Relaxed crystal structures

TbOs2Si2 (I4/mmm), relaxed in r2SCAN:
{"group": "I4/mmm", "cell": {"a": 4.164, "c": 9.633}, "sites": [["Tb", "2a", 0, 0, 0], ["Os", "4d", 0, 0.5, 0.25], ["Si", "4e", 0, 0, 0.3702]]}

Tb18DyOs35Si36 (C2), relaxed in r2SCAN:
{"group": "C2", "cell": {"a": 17.718, "b": 17.727, "c": 11.329, "beta": 121.42}, "sites": [["Tb", "4c", 0.0001, 0, 0.2519], ["Tb", "4c", 0.0004, 0.3306, 0.7502], ["Tb", "4c", 0.0007, 0.66, 0.7396], ["Tb", "4c", 0.1635, 0.1636, 0.7484], ["Tb", "4c", 0.1665, 0.497, 0.7491], ["Tb", "4c", 0.1673, 0.1643, 0.2511], ["Tb", "4c", 0.1676, 0.495, 0.2506], ["Tb", "4c", 0.1686, 0.831, 0.7473], ["Tb", "4c", 0.1746, 0.835, 0.2605], ["Dy", "2a", 0, 0.7474, 0], ["Os", "2a", 0, 0.0805, 0], ["Os", "2a", 0, 0.2473, 0], ["Os", "2a", 0, 0.4142, 0], ["Os", "2a", 0, 0.5821, 0], ["Os", "2a", 0, 0.9126, 0], ["Os", "2b", 0, 0.081, 0.5], ["Os", "2b", 0, 0.2473, 0.5], ["Os", "2b", 0, 0.4141, 0.5], ["Os", "2b", 0, 0.5801, 0.5], ["Os", "2b", 0, 0.7478, 0.5], ["Os", "2b", 0, 0.9153, 0.5], ["Os", "4c", 0.1653, 0.0804, 0.4977], ["Os", "4c", 0.1652, 0.7473, 0.9991], ["Os", "4c", 0.1658, 0.2472, 0.4989], ["Os", "4c", 0.1665, 0.4141, 0.5], ["Os", "4c", 0.1661, 0.4138, 0.9988], ["Os", "4c", 0.1663, 0.5797, 0.9952], ["Os", "4c", 0.1661, 0.7473, 0.4971], ["Os", "4c", 0.1671, 0.0809, 0.0021], ["Os", "4c", 0.167, 0.2474, 0.0005], ["Os", "4c", 0.1666, 0.5801, 0.4993], ["Os", "4c", 0.1671, 0.9146, 0.5013], ["Os", "4c", 0.1692, 0.9152, 0.0039], ["Si", "4c", 0.0428, 0.1642, 0.3793], ["Si", "4c", 0.0434, 0.4965, 0.3802], ["Si", "4c", 0.0425, 0.4972, 0.8791], ["Si", "4c", 0.0442, 0.1639, 0.8813], ["Si", "4c", 0.044, 0.8319, 0.383], ["Si", "4c", 0.0483, 0.84, 0.867], ["Si", "4c", 0.1225, 0.3304, 0.6192], ["Si", "4c", 0.1233, 0.3308, 0.1194], ["Si", "4c", 0.1232, 0.9974, 0.1213], ["Si", "4c", 0.1234, 0.998, 0.6204], ["Si", "4c", 0.1235, 0.6642, 0.6177], ["Si", "4c", 0.1371, 0.6549, 0.1326], ["Si", "4c", 0.2102, 0.3304, 0.3809], ["Si", "4c", 0.2095, 0.33, 0.879], ["Si", "4c", 0.2096, 0.6646, 0.8778], ["Si", "4c", 0.21, 0.9977, 0.3803], ["Si", "4c", 0.2109, 0.9976, 0.8826], ["Si", "4c", 0.2122, 0.6631, 0.3828]]}

LaTb18Os35Si36 (C2), relaxed in r2SCAN:
{"group": "C2", "cell": {"a": 17.722, "b": 17.737, "c": 11.343, "beta": 121.39}, "sites": [["La", "2a", 0, 0, 0], ["Tb", "4c", 0.0005, 0.2539, 0.2527], ["Tb", "4c", 0.0005, 0.9118, 0.7371], ["Tb", "4c", 0.0005, 0.5831, 0.7509], ["Tb", "4c", 0.1625, 0.4164, 0.7484], ["Tb", "4c", 0.1661, 0.7496, 0.748], ["Tb", "4c", 0.1671, 0.4168, 0.2509], ["Tb", "4c", 0.1677, 0.7462, 0.2512], ["Tb", "4c", 0.1695, 0.0835, 0.7465], ["Tb", "4c", 0.176, 0.0884, 0.2627], ["Os", "2a", 0, 0.1649, 0], ["Os", "2a", 0, 0.3326, 0], ["Os", "2a", 0, 0.4998, 0], ["Os", "2a", 0, 0.6671, 0], ["Os", "2a", 0, 0.8348, 0], ["Os", "2b", 0, 0.0004, 0.5], ["Os", "2b", 0, 0.1681, 0.5], ["Os", "2b", 0, 0.3337, 0.5], ["Os", "2b", 0, 0.4997, 0.5], ["Os", "2b", 0, 0.6665, 0.5], ["Os", "2b", 0, 0.8325, 0.5], ["Os", "4c", 0.1643, 0.9999, 0.9991], ["Os", "4c", 0.1654, 0.333, 0.4984], ["Os", "4c", 0.1656, 0.4997, 0.4985], ["Os", "4c", 0.1661, 0.6664, 0.9982], ["Os", "4c", 0.1657, 0.8319, 0.9925], ["Os", "4c", 0.166, 0.9999, 0.4967], ["Os", "4c", 0.1672, 0.1673, 0.5016], ["Os", "4c", 0.1674, 0.3333, 0.0026], ["Os", "4c", 0.1665, 0.6665, 0.5003], ["Os", "4c", 0.1667, 0.8327, 0.4993], ["Os", "4c", 0.1676, 0.4999, 0.0004], ["Os", "4c", 0.1703, 0.1681, 0.0065], ["Si", "4c", 0.0421, 0.7495, 0.878], ["Si", "4c", 0.0428, 0.4167, 0.3793], ["Si", "4c", 0.0443, 0.0846, 0.3839], ["Si", "4c", 0.0438, 0.7488, 0.3807], ["Si", "4c", 0.0445, 0.4163, 0.8822], ["Si", "4c", 0.0503, 0.0962, 0.8627], ["Si", "4c", 0.1223, 0.5827, 0.619], ["Si", "4c", 0.1234, 0.2506, 0.621], ["Si", "4c", 0.1231, 0.5834, 0.1184], ["Si", "4c", 0.1235, 0.25, 0.1225], ["Si", "4c", 0.1236, 0.9169, 0.6173], ["Si", "4c", 0.1418, 0.9037, 0.1367], ["Si", "4c", 0.2093, 0.5825, 0.878], ["Si", "4c", 0.2092, 0.9173, 0.8768], ["Si", "4c", 0.2099, 0.2504, 0.3809], ["Si", "4c", 0.2102, 0.5829, 0.381], ["Si", "4c", 0.211, 0.2501, 0.8829], ["Si", "4c", 0.2125, 0.9158, 0.3834]]}

Tb18RuOs35Si36 (C2), relaxed in r2SCAN:
{"group": "C2", "cell": {"a": 17.66, "b": 17.677, "c": 11.282, "beta": 121.45}, "sites": [["Tb", "4c", 0, 0, 0.2501], ["Tb", "4c", 0.0001, 0.3334, 0.7504], ["Tb", "4c", 0, 0.6667, 0.7498], ["Tb", "4c", 0.1665, 0.5, 0.2495], ["Tb", "4c", 0.1668, 0.1666, 0.2501], ["Tb", "4c", 0.1667, 0.1667, 0.75], ["Tb", "4c", 0.1667, 0.5001, 0.7499], ["Tb", "4c", 0.1667, 0.8333, 0.2501], ["Tb", "4c", 0.1666, 0.8333, 0.75], ["Ru", "2a", 0, 0.4167, 0], ["Os", "2a", 0, 0.0833, 0], ["Os", "2a", 0, 0.25, 0], ["Os", "2a", 0, 0.5834, 0], ["Os", "2a", 0, 0.7501, 0], ["Os", "2a", 0, 0.9167, 0], ["Os", "2b", 0, 0.0834, 0.5], ["Os", "2b", 0, 0.2501, 0.5], ["Os", "2b", 0, 0.4166, 0.5], ["Os", "2b", 0, 0.5833, 0.5], ["Os", "2b", 0, 0.75, 0.5], ["Os", "2b", 0, 0.9167, 0.5], ["Os", "4c", 0.1667, 0.0834, 0], ["Os", "4c", 0.1667, 0.0833, 0.5], ["Os", "4c", 0.1666, 0.2501, 0], ["Os", "4c", 0.1666, 0.2501, 0.4998], ["Os", "4c", 0.1667, 0.4167, 0], ["Os", "4c", 0.1666, 0.4167, 0.4998], ["Os", "4c", 0.1666, 0.5833, 0], ["Os", "4c", 0.1666, 0.5833, 0.4998], ["Os", "4c", 0.1667, 0.75, 0], ["Os", "4c", 0.1668, 0.7501, 0.5002], ["Os", "4c", 0.1666, 0.9167, 0], ["Os", "4c", 0.1668, 0.9167, 0.5002], ["Si", "4c", 0.0432, 0.1667, 0.3796], ["Si", "4c", 0.0432, 0.1666, 0.8796], ["Si", "4c", 0.0431, 0.5, 0.3794], ["Si", "4c", 0.0433, 0.4998, 0.8806], ["Si", "4c", 0.0432, 0.8334, 0.3797], ["Si", "4c", 0.0432, 0.8333, 0.8796], ["Si", "4c", 0.1235, 0, 0.6204], ["Si", "4c", 0.1229, 0.3336, 0.1193], ["Si", "4c", 0.1235, 0.6666, 0.6203], ["Si", "4c", 0.1235, 0, 0.1204], ["Si", "4c", 0.1235, 0.3334, 0.6204], ["Si", "4c", 0.1235, 0.6667, 0.1204], ["Si", "4c", 0.2099, 0, 0.3796], ["Si", "4c", 0.2098, 0, 0.8796], ["Si", "4c", 0.2097, 0.3334, 0.3793], ["Si", "4c", 0.2099, 0.3333, 0.8796], ["Si", "4c", 0.2099, 0.6667, 0.3797], ["Si", "4c", 0.2099, 0.6667, 0.8799]]}

Tb18Os35InSi36 (C2), relaxed in r2SCAN:
{"group": "C2", "cell": {"a": 17.652, "b": 17.661, "c": 11.33, "beta": 121.27}, "sites": [["Tb", "4c", 0.0001, 0, 0.2425], ["Tb", "4c", 0.0002, 0.3378, 0.7514], ["Tb", "4c", 0.0006, 0.6692, 0.2511], ["Tb", "4c", 0.1642, 0.5026, 0.248], ["Tb", "4c", 0.1663, 0.8358, 0.249], ["Tb", "4c", 0.1665, 0.5029, 0.7497], ["Tb", "4c", 0.1671, 0.8344, 0.7506], ["Tb", "4c", 0.1681, 0.1694, 0.2482], ["Tb", "4c", 0.1722, 0.1721, 0.7581], ["Os", "2a", 0, 0.0861, 0], ["Os", "2a", 0, 0.2536, 0], ["Os", "2a", 0, 0.4194, 0], ["Os", "2a", 0, 0.586, 0], ["Os", "2a", 0, 0.7528, 0], ["Os", "2a", 0, 0.9188, 0], ["Os", "2b", 0, 0.2489, 0.5], ["Os", "2b", 0, 0.418, 0.5], ["Os", "2b", 0, 0.5859, 0.5], ["Os", "2b", 0, 0.754, 0.5], ["Os", "2b", 0, 0.9232, 0.5], ["Os", "4c", 0.1629, 0.086, 0.4998], ["Os", "4c", 0.1655, 0.4189, 0.9978], ["Os", "4c", 0.1665, 0.086, 0.999], ["Os", "4c", 0.1656, 0.5861, 0.9976], ["Os", "4c", 0.1662, 0.7528, 0.4978], ["Os", "4c", 0.1661, 0.7528, 0.9988], ["Os", "4c", 0.1673, 0.2531, 0.0016], ["Os", "4c", 0.167, 0.919, 0.0013], ["Os", "4c", 0.1666, 0.9189, 0.498], ["Os", "4c", 0.1679, 0.2533, 0.5015], ["Os", "4c", 0.1676, 0.4192, 0.5024], ["Os", "4c", 0.1681, 0.586, 0.5002], ["In", "2b", 0, 0.0861, 0.5], ["Si", "4c", 0.0423, 0.5027, 0.8782], ["Si", "4c", 0.0431, 0.8358, 0.8793], ["Si", "4c", 0.0427, 0.837, 0.3795], ["Si", "4c", 0.0441, 0.1701, 0.8826], ["Si", "4c", 0.0445, 0.5023, 0.3818], ["Si", "4c", 0.0462, 0.1768, 0.3661], ["Si", "4c", 0.1232, 0.3349, 0.6207], ["Si", "4c", 0.1231, 0.6692, 0.1196], ["Si", "4c", 0.1232, 0.6697, 0.6182], ["Si", "4c", 0.1236, 0.0027, 0.12], ["Si", "4c", 0.1237, 0.3365, 0.1214], ["Si", "4c", 0.1357, 0.9953, 0.6341], ["Si", "4c", 0.2087, 0.0032, 0.3789], ["Si", "4c", 0.2103, 0.3362, 0.3807], ["Si", "4c", 0.2097, 0.3357, 0.8793], ["Si", "4c", 0.2095, 0.6693, 0.8785], ["Si", "4c", 0.2107, 0.6688, 0.379], ["Si", "4c", 0.212, 0.0021, 0.8835]]}

Tb18YOs35Si36 (C2), relaxed in r2SCAN:
{"group": "C2", "cell": {"a": 17.717, "b": 17.731, "c": 11.33, "beta": 121.41}, "sites": [["Tb", "4c", 0.0001, 0, 0.252], ["Tb", "4c", 0.0004, 0.3305, 0.7502], ["Tb", "4c", 0.001, 0.6598, 0.7396], ["Tb", "4c", 0.1635, 0.1635, 0.7485], ["Tb", "4c", 0.1665, 0.497, 0.7489], ["Tb", "4c", 0.1673, 0.1643, 0.2512], ["Tb", "4c", 0.1676, 0.495, 0.2505], ["Tb", "4c", 0.1687, 0.831, 0.7473], ["Tb", "4c", 0.1748, 0.8353, 0.2605], ["Y", "2a", 0, 0.7474, 0], ["Os", "2a", 0, 0.0806, 0], ["Os", "2a", 0, 0.2472, 0], ["Os", "2a", 0, 0.4141, 0], ["Os", "2a", 0, 0.5819, 0], ["Os", "2a", 0, 0.9128, 0], ["Os", "2b", 0, 0.081, 0.5], ["Os", "2b", 0, 0.2473, 0.5], ["Os", "2b", 0, 0.4141, 0.5], ["Os", "2b", 0, 0.58, 0.5], ["Os", "2b", 0, 0.7478, 0.5], ["Os", "2b", 0, 0.9152, 0.5], ["Os", "4c", 0.1654, 0.0804, 0.4979], ["Os", "4c", 0.1654, 0.7473, 0.999], ["Os", "4c", 0.1659, 0.2472, 0.4991], ["Os", "4c", 0.1664, 0.4141, 0.4999], ["Os", "4c", 0.1661, 0.4137, 0.9987], ["Os", "4c", 0.1663, 0.5796, 0.9949], ["Os", "4c", 0.1659, 0.7473, 0.4965], ["Os", "4c", 0.1671, 0.0808, 0.0021], ["Os", "4c", 0.1669, 0.2474, 0.0005], ["Os", "4c", 0.1665, 0.5801, 0.4989], ["Os", "4c", 0.1671, 0.9145, 0.5012], ["Os", "4c", 0.1693, 0.9153, 0.0041], ["Si", "4c", 0.0428, 0.1642, 0.3793], ["Si", "4c", 0.0434, 0.4965, 0.3801], ["Si", "4c", 0.0425, 0.4971, 0.879], ["Si", "4c", 0.0441, 0.1638, 0.8813], ["Si", "4c", 0.0438, 0.832, 0.3826], ["Si", "4c", 0.0486, 0.8401, 0.8673], ["Si", "4c", 0.1225, 0.3304, 0.6192], ["Si", "4c", 0.1233, 0.3308, 0.1194], ["Si", "4c", 0.1233, 0.9974, 0.1214], ["Si", "4c", 0.1233, 0.9979, 0.6203], ["Si", "4c", 0.1236, 0.6642, 0.6175], ["Si", "4c", 0.1371, 0.6548, 0.1322], ["Si", "4c", 0.2095, 0.33, 0.8789], ["Si", "4c", 0.2102, 0.3303, 0.381], ["Si", "4c", 0.2097, 0.6646, 0.8776], ["Si", "4c", 0.21, 0.9977, 0.3804], ["Si", "4c", 0.2109, 0.9976, 0.8825], ["Si", "4c", 0.2121, 0.6631, 0.3823]]}
